Relaxed structures from a DFT study of the hcp Ru(10-10) / 6.9 Cl atoms per nm² / hcp Ru(10-10) junction

They can include metastable forms and reference structures, such as a clean host or a free molecule. Learned potentials proposed many of the starting structures, and made any amorphous part.

The stack (4 Cl and 103 Ru atoms), relaxed in r2SCAN under constraints:
107
Lattice="6.8859 0 0 3.1518 8.3688 0 0 0 38" pbc="T T F"
Ru 5.824 0.837 6.5
Ru 3.7 2.511 6.5
Ru 1.576 4.184 6.5
Ru 6.338 5.858 6.5
Ru 4.214 7.532 6.5
Ru 3.443 0 7.281
Ru 1.319 1.674 7.281
Ru 6.081 3.348 7.281
Ru 3.957 5.021 7.281
Ru 8.719 6.695 7.281
Ru 0 0 8.842
Ru 4.762 1.674 8.842
Ru 2.638 3.348 8.842
Ru 7.4 5.021 8.842
Ru 5.276 6.695 8.842
Ru 2.381 0.837 9.623
Ru 7.143 2.511 9.623
Ru 5.019 4.184 9.623
Ru 2.895 5.858 9.623
Ru 7.657 7.532 9.623
Ru 5.823 0.838 11.182
Ru 3.702 2.511 11.181
Ru 1.579 4.183 11.177
Ru 6.335 5.858 11.182
Ru 4.212 7.53 11.185
Ru 1.324 1.671 11.967
Ru 6.082 3.346 11.958
Ru 3.957 5.022 11.966
Ru 8.719 6.698 11.963
Ru 6.593 8.367 11.964
Ru 6.877 0.012 13.537
Ru 4.743 1.683 13.54
Ru 7.412 5.019 13.544
Ru 5.3 6.687 13.541
Ru 2.635 3.352 13.563
Ru 2.362 0.831 14.313
Ru 7.12 2.503 14.299
Ru 5.021 4.181 14.331
Ru 2.905 5.868 14.326
Ru 7.673 7.534 14.316
Ru 3.695 2.502 15.84
Ru 1.572 4.153 15.795
Ru 6.324 5.878 15.823
Ru 5.838 0.841 15.865
Ru 4.205 7.551 15.875
Ru 3.465 0.02 16.643
Ru 1.328 1.653 16.615
Ru 6.084 3.324 16.614
Ru 3.958 5.031 16.564
Ru 8.722 6.721 16.622
Ru 0.073 0.026 18.191
Ru 5.26 6.83 18.274
Cl 7.363 5.491 18.381
Ru 2.479 0.92 18.93
Cl 5.687 2.86 18.965
Cl 3.714 5.208 18.951
Ru 7.692 7.791 19.025
Cl 1.816 3.103 19.394
Ru 5.921 1.038 20.536
Ru 3.828 2.66 20.609
Ru 4.358 7.766 20.573
Ru 6.458 6.123 20.65
Ru 3.589 0.204 21.366
Ru 1.413 1.864 21.392
Ru 6.209 3.545 21.417
Ru 4.022 5.274 21.399
Ru 8.866 6.94 21.374
Ru 0.1 0.219 22.901
Ru 4.869 1.891 22.908
Ru 2.743 3.568 22.916
Ru 7.532 5.231 22.913
Ru 5.385 6.902 22.886
Ru 5.137 4.399 23.638
Ru 2.459 1.045 23.679
Ru 7.248 2.741 23.663
Ru 3.013 6.057 23.674
Ru 7.779 7.753 23.672
Ru 3.808 2.729 25.219
Ru 6.455 6.069 25.219
Ru 5.939 1.051 25.257
Ru 1.688 4.398 25.255
Ru 4.318 7.75 25.258
Ru 3.558 0.212 26.029
Ru 1.435 1.887 26.035
Ru 6.19 3.563 26.037
Ru 4.074 5.241 26.036
Ru 8.827 6.911 26.035
Ru 0.112 0.216 27.591
Ru 4.873 1.889 27.591
Ru 2.749 3.563 27.591
Ru 7.511 5.237 27.591
Ru 5.387 6.911 27.591
Ru 2.492 1.052 28.372
Ru 7.254 2.726 28.372
Ru 5.13 4.4 28.372
Ru 3.006 6.074 28.372
Ru 7.768 7.747 28.372
Ru 5.935 1.052 29.933
Ru 3.811 2.726 29.933
Ru 1.687 4.4 29.933
Ru 6.449 6.074 29.933
Ru 4.325 7.747 29.933
Ru 3.554 0.216 30.714
Ru 1.43 1.889 30.714
Ru 6.192 3.563 30.714
Ru 4.068 5.237 30.714
Ru 8.83 6.911 30.714

The stack (4 Cl and 105 Ru atoms), relaxed in r2SCAN under constraints:
109
Lattice="6.8859 0 0 3.1518 8.3688 0 0 0 38" pbc="T T F"
Ru 5.824 0.837 6.5
Ru 3.7 2.511 6.5
Ru 1.576 4.184 6.5
Ru 6.338 5.858 6.5
Ru 4.214 7.532 6.5
Ru 3.443 0 7.281
Ru 1.319 1.674 7.281
Ru 6.081 3.348 7.281
Ru 3.957 5.021 7.281
Ru 8.719 6.695 7.281
Ru 0 0 8.842
Ru 4.762 1.674 8.842
Ru 2.638 3.348 8.842
Ru 7.4 5.021 8.842
Ru 5.276 6.695 8.842
Ru 2.381 0.837 9.623
Ru 7.143 2.511 9.623
Ru 5.019 4.184 9.623
Ru 2.895 5.858 9.623
Ru 7.657 7.532 9.623
Ru 5.825 0.836 11.186
Ru 3.704 2.512 11.184
Ru 8.46 4.186 11.178
Ru 6.341 5.858 11.18
Ru 4.209 7.532 11.185
Ru 3.442 0.004 11.968
Ru 1.317 1.67 11.97
Ru 6.083 3.342 11.974
Ru 3.958 5.021 11.958
Ru 8.718 6.696 11.979
Ru 4.746 1.688 13.542
Ru 2.615 3.353 13.533
Ru 5.3 6.682 13.534
Ru 3.168 8.362 13.54
Ru 7.401 5.015 13.566
Ru 2.381 0.828 14.306
Ru 7.127 2.498 14.334
Ru 5.007 4.184 14.313
Ru 2.911 5.856 14.326
Ru 7.658 7.548 14.318
Ru 3.721 2.479 15.818
Ru 1.588 4.167 15.787
Ru 6.313 5.861 15.801
Ru 4.21 7.56 15.842
Ru 5.83 0.842 15.906
Ru 6.123 3.347 16.629
Ru 3.985 5.037 16.644
Ru 8.704 6.717 16.558
Ru 3.419 0.016 16.701
Ru 1.304 1.656 16.705
Ru 4.69 1.694 18.135
Ru 3.196 8.32 18.158
Cl 3.14 3.465 18.429
Cl 8.017 5.612 18.492
Cl 4.178 6.317 18.748
Ru 2.385 0.82 19.177
Ru 7.067 2.218 19.209
Ru 7.719 7.799 19.241
Cl 5.82 4.123 19.468
Ru 6.868 0.098 20.826
Ru 4.767 1.625 20.83
Ru 2.567 3.27 20.789
Ru 5.352 6.902 20.791
Ru 7.423 5.127 20.887
Ru 2.378 0.892 21.736
Ru 7.122 2.539 21.745
Ru 4.994 4.246 21.676
Ru 2.916 5.882 21.679
Ru 7.694 7.589 21.748
Ru 5.819 0.888 23.236
Ru 3.694 2.557 23.166
Ru 8.46 4.22 23.165
Ru 6.331 5.93 23.171
Ru 4.21 7.585 23.162
Ru 3.944 5.073 23.942
Ru 3.429 0.05 23.995
Ru 1.325 1.735 23.99
Ru 6.066 3.418 23.979
Ru 8.732 6.725 23.965
Ru 6.883 0.047 25.546
Ru 4.759 1.73 25.546
Ru 2.638 3.404 25.547
Ru 7.396 5.075 25.541
Ru 5.266 6.743 25.545
Ru 2.378 0.888 26.337
Ru 7.139 2.568 26.335
Ru 5.017 4.238 26.336
Ru 2.889 5.909 26.341
Ru 7.652 7.581 26.334
Ru 5.82 0.889 27.891
Ru 3.696 2.562 27.891
Ru 8.458 4.236 27.891
Ru 6.334 5.91 27.891
Ru 4.21 7.584 27.891
Ru 3.439 0.052 28.672
Ru 1.315 1.725 28.672
Ru 6.077 3.399 28.672
Ru 3.953 5.073 28.672
Ru 8.715 6.747 28.672
Ru 6.882 0.052 30.233
Ru 4.758 1.725 30.233
Ru 2.634 3.399 30.233
Ru 7.396 5.073 30.233
Ru 5.272 6.747 30.233
Ru 2.377 0.889 31.014
Ru 7.139 2.562 31.014
Ru 5.015 4.236 31.014
Ru 2.891 5.91 31.014
Ru 7.653 7.584 31.014

The stack (4 Cl and 103 Ru atoms), relaxed in r2SCAN under constraints:
107
Lattice="6.8859 0 0 3.1518 8.3688 0 0 0 38" pbc="T T F"
Ru 5.824 0.837 6.5
Ru 3.7 2.511 6.5
Ru 1.576 4.184 6.5
Ru 6.338 5.858 6.5
Ru 4.214 7.532 6.5
Ru 3.443 0 7.281
Ru 1.319 1.674 7.281
Ru 6.081 3.348 7.281
Ru 3.957 5.021 7.281
Ru 8.719 6.695 7.281
Ru 0 0 8.842
Ru 4.762 1.674 8.842
Ru 2.638 3.348 8.842
Ru 7.4 5.021 8.842
Ru 5.276 6.695 8.842
Ru 2.381 0.837 9.623
Ru 7.143 2.511 9.623
Ru 5.019 4.184 9.623
Ru 2.895 5.858 9.623
Ru 7.657 7.532 9.623
Ru 5.824 0.834 11.187
Ru 3.708 2.509 11.182
Ru 1.581 4.183 11.18
Ru 6.336 5.857 11.182
Ru 4.211 7.53 11.18
Ru 3.438 0 11.957
Ru 1.323 1.673 11.959
Ru 6.093 3.346 11.973
Ru 3.957 5.022 11.963
Ru 8.716 6.692 11.964
Ru 4.744 1.683 13.524
Ru 2.629 3.355 13.549
Ru 5.28 6.685 13.545
Ru 3.167 8.365 13.532
Ru 7.396 5.02 13.574
Ru 2.379 0.839 14.327
Ru 7.128 2.5 14.311
Ru 5.02 4.183 14.332
Ru 2.897 5.857 14.334
Ru 7.671 7.536 14.299
Ru 3.709 2.499 15.839
Ru 1.575 4.161 15.83
Ru 6.323 5.878 15.845
Ru 4.215 7.56 15.845
Ru 5.846 0.833 15.86
Ru 3.464 0.053 16.588
Ru 6.051 3.3 16.606
Ru 3.94 5.012 16.572
Ru 8.72 6.738 16.566
Ru 1.327 1.635 16.702
Ru 6.794 0.025 18.209
Ru 4.756 1.518 18.248
Cl 8.068 3.483 18.242
Cl 6.505 6.444 18.357
Cl 2.946 6.018 18.637
Cl 4.932 3.796 18.827
Ru 2.381 0.211 18.971
Ru 5.53 0.324 20.422
Ru 6.082 5.321 20.532
Ru 3.41 1.917 20.572
Ru 8.224 3.66 20.581
Ru 3.956 7.035 20.551
Ru 1.056 1.132 21.243
Ru 5.832 2.781 21.344
Ru 8.435 6.177 21.346
Ru 6.34 7.828 21.333
Ru 3.687 4.469 21.37
Ru 7.134 4.479 22.843
Ru 5.025 6.156 22.833
Ru 9.779 7.845 22.839
Ru 4.486 1.12 22.859
Ru 2.348 2.8 22.85
Ru 2.108 0.294 23.606
Ru 6.855 1.984 23.617
Ru 4.747 3.643 23.605
Ru 2.634 5.314 23.598
Ru 7.418 6.979 23.634
Ru 5.56 0.297 25.199
Ru 3.434 1.963 25.19
Ru 8.195 3.645 25.197
Ru 6.068 5.316 25.201
Ru 3.945 6.995 25.179
Ru 1.056 1.134 25.978
Ru 5.815 2.806 25.977
Ru 3.689 4.481 25.979
Ru 8.451 6.156 25.981
Ru 6.324 7.826 25.973
Ru 4.496 1.132 27.537
Ru 2.372 2.806 27.537
Ru 7.133 4.48 27.537
Ru 5.009 6.153 27.537
Ru 9.771 7.827 27.537
Ru 2.115 0.295 28.317
Ru 6.876 1.969 28.317
Ru 4.752 3.643 28.317
Ru 2.628 5.316 28.317
Ru 7.39 6.99 28.317
Ru 5.558 0.295 29.879
Ru 3.434 1.969 29.879
Ru 8.195 3.643 29.879
Ru 6.071 5.316 29.879
Ru 3.947 6.99 29.879
Ru 1.053 1.132 30.659
Ru 5.814 2.806 30.659
Ru 3.69 4.48 30.659
Ru 8.452 6.153 30.659
Ru 6.328 7.827 30.659

The stack (4 Cl and 103 Ru atoms), relaxed in r2SCAN under constraints:
107
Lattice="6.8859 0 0 3.1518 8.3688 0 0 0 38" pbc="T T F"
Ru 5.824 0.837 6.5
Ru 3.7 2.511 6.5
Ru 1.576 4.184 6.5
Ru 6.338 5.858 6.5
Ru 4.214 7.532 6.5
Ru 3.443 0 7.281
Ru 1.319 1.674 7.281
Ru 6.081 3.348 7.281
Ru 3.957 5.021 7.281
Ru 8.719 6.695 7.281
Ru 0 0 8.842
Ru 4.762 1.674 8.842
Ru 2.638 3.348 8.842
Ru 7.4 5.021 8.842
Ru 5.276 6.695 8.842
Ru 2.381 0.837 9.623
Ru 7.143 2.511 9.623
Ru 5.019 4.184 9.623
Ru 2.895 5.858 9.623
Ru 7.657 7.532 9.623
Ru 5.822 0.839 11.181
Ru 3.7 2.512 11.176
Ru 1.577 4.184 11.18
Ru 6.336 5.86 11.181
Ru 4.214 7.531 11.178
Ru 3.44 0.001 11.965
Ru 1.322 1.674 11.963
Ru 6.077 3.35 11.963
Ru 3.957 5.022 11.968
Ru 8.72 6.697 11.963
Ru 6.878 0.008 13.545
Ru 4.764 1.676 13.549
Ru 2.636 3.348 13.55
Ru 7.416 5.012 13.537
Ru 5.273 6.699 13.554
Ru 2.379 0.834 14.334
Ru 7.148 2.509 14.301
Ru 5.02 4.191 14.339
Ru 2.9 5.867 14.326
Ru 7.648 7.527 14.306
Ru 5.818 0.834 15.778
Ru 1.587 4.182 15.78
Ru 6.341 5.85 15.824
Ru 3.693 2.515 15.856
Ru 4.198 7.548 15.854
Ru 3.403 0.005 16.645
Ru 1.354 1.636 16.608
Ru 6.117 3.303 16.626
Ru 4.032 5.096 16.628
Ru 8.626 6.682 16.614
Ru 3.118 1.819 18.539
Cl 5.433 2.002 18.539
Cl 3.179 4.196 18.539
Cl 7.183 4.26 18.538
Ru 6.44 6.415 18.539
Cl 9.399 7.592 18.539
Ru 4.729 8.18 18.539
Ru 3.404 0.004 20.432
Ru 1.355 1.636 20.471
Ru 6.119 3.303 20.452
Ru 4.033 5.096 20.45
Ru 8.628 6.682 20.465
Ru 3.694 2.514 21.222
Ru 4.199 7.548 21.224
Ru 5.819 0.834 21.3
Ru 1.588 4.182 21.298
Ru 6.342 5.849 21.254
Ru 2.381 0.834 22.744
Ru 5.021 4.191 22.739
Ru 7.149 2.509 22.777
Ru 2.901 5.867 22.752
Ru 7.649 7.526 22.772
Ru 6.879 0.007 23.533
Ru 4.765 1.676 23.529
Ru 2.637 3.347 23.528
Ru 7.417 5.011 23.541
Ru 5.274 6.699 23.524
Ru 3.441 0.001 25.112
Ru 1.323 1.673 25.115
Ru 6.078 3.349 25.115
Ru 3.959 5.022 25.11
Ru 8.721 6.697 25.115
Ru 5.823 0.839 25.897
Ru 3.701 2.512 25.902
Ru 1.578 4.184 25.898
Ru 6.337 5.859 25.896
Ru 4.215 7.531 25.9
Ru 2.382 0.837 27.455
Ru 7.144 2.51 27.455
Ru 5.02 4.184 27.455
Ru 2.896 5.858 27.455
Ru 7.658 7.532 27.455
Ru 0.001 0 28.236
Ru 4.763 1.673 28.236
Ru 2.639 3.347 28.236
Ru 7.401 5.021 28.236
Ru 5.277 6.695 28.236
Ru 3.444 0 29.797
Ru 1.32 1.673 29.797
Ru 6.082 3.347 29.797
Ru 3.958 5.021 29.797
Ru 8.72 6.695 29.797
Ru 5.825 0.837 30.577
Ru 3.701 2.51 30.577
Ru 1.577 4.184 30.577
Ru 6.339 5.858 30.577
Ru 4.215 7.532 30.577

The stack (4 Cl and 100 Ru atoms), relaxed in r2SCAN under constraints:
104
Lattice="6.8859 0 0 3.1518 8.3688 0 0 0 38" pbc="T T F"
Ru 5.824 0.837 6.5
Ru 3.7 2.511 6.5
Ru 1.576 4.184 6.5
Ru 6.338 5.858 6.5
Ru 4.214 7.532 6.5
Ru 3.443 0 7.281
Ru 1.319 1.674 7.281
Ru 6.081 3.348 7.281
Ru 3.957 5.021 7.281
Ru 8.719 6.695 7.281
Ru 0 0 8.842
Ru 4.762 1.674 8.842
Ru 2.638 3.348 8.842
Ru 7.4 5.021 8.842
Ru 5.276 6.695 8.842
Ru 2.381 0.837 9.623
Ru 7.143 2.511 9.623
Ru 5.019 4.184 9.623
Ru 2.895 5.858 9.623
Ru 7.657 7.532 9.623
Ru 5.802 0.842 11.198
Ru 3.717 2.505 11.205
Ru 1.604 4.186 11.195
Ru 6.337 5.858 11.174
Ru 4.185 7.534 11.184
Ru 1.326 1.673 11.988
Ru 6.104 3.357 11.973
Ru 3.977 5.017 11.986
Ru 8.7 6.702 11.984
Ru 6.571 8.364 11.972
Ru 4.749 1.657 13.477
Ru 2.621 3.384 13.511
Ru 3.16 8.351 13.507
Ru 7.4 5.048 13.573
Ru 5.283 6.684 13.553
Ru 7.151 2.529 14.206
Ru 2.372 0.839 14.276
Ru 5.007 4.177 14.333
Ru 2.883 5.859 14.347
Ru 7.671 7.541 14.304
Ru 6.299 5.909 15.812
Ru 4.205 7.528 15.753
Ru 8.42 4.198 15.876
Cl 5.71 2.349 16.063
Cl 2.475 2.046 16.389
Ru 8.743 6.657 16.623
Ru 3.895 5.066 16.664
Ru 6.172 4.063 17.64
Cl 4.54 0.166 17.715
Ru 4.276 6.996 18.2
Ru 8.603 4.732 18.419
Ru 6.593 6.543 18.403
Cl 0.639 0.949 18.468
Ru 3.708 3.201 18.485
Ru 5.041 4.876 19.924
Ru 2.4 1.525 20.045
Ru 7.139 3.233 19.985
Ru 2.839 6.491 20.074
Ru 7.661 8.199 20.077
Ru 6.878 0.704 20.805
Ru 4.741 2.381 20.782
Ru 2.665 4.013 20.755
Ru 7.397 5.676 20.772
Ru 5.28 7.343 20.787
Ru 3.449 0.668 22.306
Ru 1.337 2.355 22.326
Ru 6.089 4.027 22.302
Ru 3.942 5.693 22.333
Ru 8.713 7.368 22.328
Ru 5.84 1.512 23.093
Ru 3.717 3.178 23.106
Ru 8.459 4.853 23.122
Ru 6.324 6.529 23.101
Ru 4.209 8.209 23.08
Ru 2.378 1.511 24.672
Ru 7.136 3.188 24.672
Ru 5.022 4.858 24.675
Ru 2.905 6.534 24.676
Ru 7.655 8.211 24.68
Ru 6.885 0.678 25.456
Ru 4.755 2.352 25.458
Ru 2.637 4.022 25.453
Ru 7.405 5.698 25.45
Ru 5.281 7.372 25.459
Ru 3.444 0.675 27.016
Ru 1.32 2.349 27.016
Ru 6.082 4.023 27.016
Ru 3.958 5.697 27.016
Ru 8.72 7.37 27.016
Ru 5.825 1.512 27.797
Ru 3.701 3.186 27.797
Ru 8.463 4.86 27.797
Ru 6.339 6.533 27.797
Ru 4.215 8.207 27.797
Ru 2.382 1.512 29.358
Ru 7.144 3.186 29.358
Ru 5.02 4.86 29.358
Ru 2.896 6.533 29.358
Ru 7.658 8.207 29.358
Ru 6.887 0.675 30.139
Ru 4.763 2.349 30.139
Ru 2.639 4.023 30.139
Ru 7.401 5.697 30.139
Ru 5.277 7.37 30.139

One of the parted halves (2 Cl and 50 Ru atoms), relaxed in r2SCAN with the first 20 atoms held:
52
Lattice="6.8859 0 0 3.1518 8.3688 0 0 0 38" pbc="T T F"
Ru 4.761 1.672 27.697
Ru 2.637 3.345 27.697
Ru 7.399 5.019 27.697
Ru 5.275 6.693 27.697
Ru 3.151 8.367 27.697
Ru 2.38 0.835 28.477
Ru 7.142 2.508 28.477
Ru 5.018 4.182 28.477
Ru 2.894 5.856 28.477
Ru 7.656 7.53 28.477
Ru 5.823 0.835 30.039
Ru 3.699 2.508 30.039
Ru 1.575 4.182 30.039
Ru 6.337 5.856 30.039
Ru 4.213 7.53 30.039
Ru 1.318 1.672 30.819
Ru 6.08 3.345 30.819
Ru 3.956 5.019 30.819
Ru 8.718 6.693 30.819
Ru 6.594 8.367 30.819
Cl 7.473 5.083 18.751
Cl 9.963 8.306 18.752
Ru 5.829 0.837 20.73
Ru 8.452 4.177 20.73
Ru 6.358 5.836 20.718
Ru 4.192 7.547 20.717
Ru 3.699 2.508 20.782
Ru 1.341 1.711 21.483
Ru 6.057 3.305 21.483
Ru 3.969 5.037 21.469
Ru 8.719 6.692 21.502
Ru 6.58 8.348 21.47
Ru 0.007 0.003 22.981
Ru 4.742 1.671 23.013
Ru 2.655 3.347 23.012
Ru 7.391 5.013 22.982
Ru 5.275 6.693 23.013
Ru 2.375 0.83 23.772
Ru 7.141 2.508 23.773
Ru 5.022 4.186 23.772
Ru 2.895 5.861 23.767
Ru 7.655 7.524 23.767
Ru 5.822 0.832 25.352
Ru 3.699 2.508 25.37
Ru 1.576 4.185 25.352
Ru 6.343 5.85 25.355
Ru 4.207 7.535 25.355
Ru 1.316 1.674 26.139
Ru 6.082 3.342 26.139
Ru 3.957 5.021 26.142
Ru 8.718 6.693 26.138
Ru 6.593 8.364 26.142

One of the parted halves (3 Cl and 55 Ru atoms), relaxed in r2SCAN with the first 20 atoms held:
58
Lattice="6.8859 0 0 3.1518 8.3688 0 0 0 38" pbc="T T F"
Ru 5.824 0.837 6.5
Ru 3.7 2.511 6.5
Ru 1.576 4.184 6.5
Ru 6.338 5.858 6.5
Ru 4.214 7.532 6.5
Ru 3.443 0 7.281
Ru 1.319 1.674 7.281
Ru 6.081 3.348 7.281
Ru 3.957 5.021 7.281
Ru 8.719 6.695 7.281
Ru 0 0 8.842
Ru 4.762 1.674 8.842
Ru 2.638 3.348 8.842
Ru 7.4 5.021 8.842
Ru 5.276 6.695 8.842
Ru 2.381 0.837 9.623
Ru 7.143 2.511 9.623
Ru 5.019 4.184 9.623
Ru 2.895 5.858 9.623
Ru 7.657 7.532 9.623
Ru 5.822 0.836 11.185
Ru 3.698 2.511 11.187
Ru 1.577 4.184 11.186
Ru 6.338 5.859 11.185
Ru 4.214 7.532 11.177
Ru 1.315 1.67 11.963
Ru 6.079 3.347 11.965
Ru 3.959 5.024 11.965
Ru 8.716 6.698 11.964
Ru 6.594 8.367 11.962
Ru 4.775 1.666 13.535
Ru 2.633 3.347 13.505
Ru 7.377 5.029 13.532
Ru 5.261 6.702 13.552
Ru 3.161 8.364 13.554
Ru 2.388 0.844 14.311
Ru 7.156 2.509 14.309
Ru 4.998 4.187 14.306
Ru 2.882 5.853 14.302
Ru 7.656 7.532 14.344
Ru 5.808 0.839 15.857
Ru 3.659 2.516 15.888
Ru 1.601 4.183 15.874
Ru 6.346 5.854 15.854
Ru 4.214 7.536 15.862
Ru 3.448 0.021 16.612
Ru 6.085 3.345 16.633
Ru 3.962 5.044 16.642
Ru 8.709 6.668 16.611
Ru 1.291 1.657 16.657
Ru 4.793 1.672 18.103
Ru 2.65 3.38 18.101
Ru 7.361 5.027 18.086
Ru 4.991 4.11 18.8
Ru 7.153 2.548 18.857
Cl 6.193 5.653 20.098
Cl 5.789 1.14 20.199
Cl 2.102 2.894 20.377

One of the parted halves (2 Cl and 53 Ru atoms), relaxed in r2SCAN with the first 20 atoms held:
55
Lattice="6.8859 0 0 3.1518 8.3688 0 0 0 38" pbc="T T F"
Ru 5.824 0.837 6.5
Ru 3.7 2.511 6.5
Ru 1.576 4.184 6.5
Ru 6.338 5.858 6.5
Ru 4.214 7.532 6.5
Ru 3.443 0 7.281
Ru 1.319 1.674 7.281
Ru 6.081 3.348 7.281
Ru 3.957 5.021 7.281
Ru 8.719 6.695 7.281
Ru 0 0 8.842
Ru 4.762 1.674 8.842
Ru 2.638 3.348 8.842
Ru 7.4 5.021 8.842
Ru 5.276 6.695 8.842
Ru 2.381 0.837 9.623
Ru 7.143 2.511 9.623
Ru 5.019 4.184 9.623
Ru 2.895 5.858 9.623
Ru 7.657 7.532 9.623
Ru 5.823 0.833 11.181
Ru 3.704 2.504 11.183
Ru 8.46 4.187 11.18
Ru 6.341 5.858 11.184
Ru 4.214 7.534 11.181
Ru 1.316 1.672 11.955
Ru 6.079 3.344 11.961
Ru 3.962 5.021 11.955
Ru 8.72 6.701 11.965
Ru 6.597 8.367 11.977
Ru 4.768 1.668 13.539
Ru 2.633 3.351 13.502
Ru 7.384 5.035 13.52
Ru 3.17 8.362 13.541
Ru 5.27 6.701 13.559
Ru 2.387 0.839 14.348
Ru 7.139 2.507 14.319
Ru 5.009 4.18 14.317
Ru 2.888 5.857 14.322
Ru 7.662 7.537 14.361
Ru 8.455 4.187 15.809
Ru 5.839 0.851 15.881
Ru 3.69 2.492 15.855
Ru 6.323 5.836 15.85
Ru 4.204 7.534 15.856
Ru 3.47 0.021 16.636
Ru 1.306 1.699 16.612
Ru 6.086 3.341 16.631
Ru 3.953 5.022 16.585
Ru 8.714 6.651 16.614
Ru 4.685 1.832 18.072
Ru 2.639 3.434 18.05
Ru 7.509 4.836 18.082
Cl 7.5 7.155 18.778
Cl 3.701 2.723 20.054

One of the parted halves (2 Cl and 52 Ru atoms), relaxed in r2SCAN with the first 20 atoms held:
54
Lattice="6.8859 0 0 3.1518 8.3688 0 0 0 38" pbc="T T F"
Ru 4.761 1.672 27.697
Ru 2.637 3.345 27.697
Ru 7.399 5.019 27.697
Ru 5.275 6.693 27.697
Ru 3.151 8.367 27.697
Ru 2.38 0.835 28.477
Ru 7.142 2.508 28.477
Ru 5.018 4.182 28.477
Ru 2.894 5.856 28.477
Ru 7.656 7.53 28.477
Ru 5.823 0.835 30.039
Ru 3.699 2.508 30.039
Ru 1.575 4.182 30.039
Ru 6.337 5.856 30.039
Ru 4.213 7.53 30.039
Ru 1.318 1.672 30.819
Ru 6.08 3.345 30.819
Ru 3.956 5.019 30.819
Ru 8.718 6.693 30.819
Ru 6.594 8.367 30.819
Cl 6.101 3.542 17.243
Cl 0.237 0.191 18.621
Ru 7.064 2.597 19.265
Ru 5.119 4.194 19.291
Ru 5.819 0.823 20.725
Ru 3.7 2.558 20.716
Ru 8.446 4.171 20.715
Ru 6.327 5.852 20.746
Ru 4.211 7.515 20.687
Ru 1.328 1.692 21.449
Ru 3.431 0.009 21.47
Ru 6.082 3.345 21.471
Ru 3.943 5.035 21.452
Ru 8.7 6.669 21.482
Ru 4.768 1.682 22.992
Ru 2.64 3.351 22.981
Ru 7.39 5.008 23.022
Ru 5.274 6.689 22.99
Ru 3.163 8.367 22.968
Ru 7.656 7.531 23.746
Ru 2.396 0.82 23.781
Ru 7.156 2.491 23.793
Ru 4.998 4.19 23.801
Ru 2.88 5.872 23.791
Ru 5.82 0.831 25.342
Ru 3.694 2.511 25.365
Ru 1.575 4.178 25.361
Ru 6.341 5.856 25.358
Ru 4.213 7.533 25.357
Ru 1.315 1.67 26.14
Ru 6.08 3.343 26.13
Ru 3.955 5.024 26.14
Ru 8.72 6.694 26.138
Ru 6.594 8.367 26.141

One of the parted halves (2 Cl and 55 Ru atoms), relaxed in r2SCAN with the first 20 atoms held:
57
Lattice="6.8859 0 0 3.1518 8.3688 0 0 0 38" pbc="T T F"
Ru 5.824 0.837 6.5
Ru 3.7 2.511 6.5
Ru 1.576 4.184 6.5
Ru 6.338 5.858 6.5
Ru 4.214 7.532 6.5
Ru 3.443 0 7.281
Ru 1.319 1.674 7.281
Ru 6.081 3.348 7.281
Ru 3.957 5.021 7.281
Ru 8.719 6.695 7.281
Ru 0 0 8.842
Ru 4.762 1.674 8.842
Ru 2.638 3.348 8.842
Ru 7.4 5.021 8.842
Ru 5.276 6.695 8.842
Ru 2.381 0.837 9.623
Ru 7.143 2.511 9.623
Ru 5.019 4.184 9.623
Ru 2.895 5.858 9.623
Ru 7.657 7.532 9.623
Ru 5.824 0.835 11.182
Ru 3.699 2.512 11.186
Ru 1.577 4.183 11.186
Ru 6.338 5.86 11.182
Ru 4.214 7.532 11.177
Ru 1.316 1.669 11.963
Ru 6.081 3.348 11.967
Ru 3.96 5.027 11.963
Ru 8.718 6.698 11.963
Ru 6.596 8.366 11.963
Ru 4.776 1.67 13.538
Ru 2.638 3.348 13.502
Ru 7.387 5.026 13.538
Ru 5.264 6.702 13.554
Ru 3.164 8.363 13.554
Ru 2.393 0.842 14.3
Ru 7.157 2.507 14.309
Ru 5.006 4.189 14.308
Ru 2.884 5.854 14.301
Ru 7.657 7.532 14.345
Ru 5.812 0.837 15.861
Ru 3.682 2.515 15.866
Ru 1.595 4.181 15.866
Ru 6.351 5.859 15.861
Ru 4.215 7.532 15.862
Ru 3.449 0.029 16.613
Ru 1.31 1.65 16.646
Ru 6.081 3.348 16.642
Ru 3.967 5.045 16.646
Ru 8.714 6.667 16.613
Ru 4.773 1.671 18.117
Ru 2.639 3.347 18.088
Ru 7.39 5.025 18.116
Ru 7.229 2.588 18.788
Ru 4.936 4.109 18.79
Cl 6.184 5.565 20.144
Cl 5.977 1.149 20.153

One of the parted halves (2 Cl and 50 Ru atoms), relaxed in r2SCAN with the first 20 atoms held:
52
Lattice="6.8859 0 0 3.1518 8.3688 0 0 0 38" pbc="T T F"
Ru 4.761 1.672 27.697
Ru 2.637 3.345 27.697
Ru 7.399 5.019 27.697
Ru 5.275 6.693 27.697
Ru 3.151 8.367 27.697
Ru 2.38 0.835 28.477
Ru 7.142 2.508 28.477
Ru 5.018 4.182 28.477
Ru 2.894 5.856 28.477
Ru 7.656 7.53 28.477
Ru 5.823 0.835 30.039
Ru 3.699 2.508 30.039
Ru 1.575 4.182 30.039
Ru 6.337 5.856 30.039
Ru 4.213 7.53 30.039
Ru 1.318 1.672 30.819
Ru 6.08 3.345 30.819
Ru 3.956 5.019 30.819
Ru 8.718 6.693 30.819
Ru 6.594 8.367 30.819
Cl 4.839 1.743 18.752
Cl 7.322 4.948 18.753
Ru 5.816 0.83 20.73
Ru 3.72 2.49 20.717
Ru 8.442 4.203 20.717
Ru 6.345 5.86 20.731
Ru 4.215 7.531 20.781
Ru 1.333 1.691 21.47
Ru 6.082 3.345 21.502
Ru 3.942 5 21.469
Ru 8.743 6.733 21.483
Ru 6.573 8.328 21.482
Ru 4.753 1.665 22.981
Ru 2.638 3.346 23.013
Ru 7.408 5.025 22.981
Ru 5.257 6.692 23.012
Ru 3.171 8.368 23.012
Ru 2.385 0.839 23.772
Ru 7.142 2.514 23.767
Ru 5.018 4.176 23.767
Ru 2.89 5.851 23.772
Ru 7.656 7.53 23.773
Ru 5.824 0.838 25.352
Ru 3.705 2.503 25.355
Ru 8.455 4.188 25.355
Ru 6.337 5.853 25.352
Ru 4.213 7.53 25.37
Ru 1.32 1.674 26.142
Ru 6.08 3.345 26.137
Ru 3.955 5.017 26.142
Ru 8.716 6.696 26.139
Ru 6.596 8.364 26.139
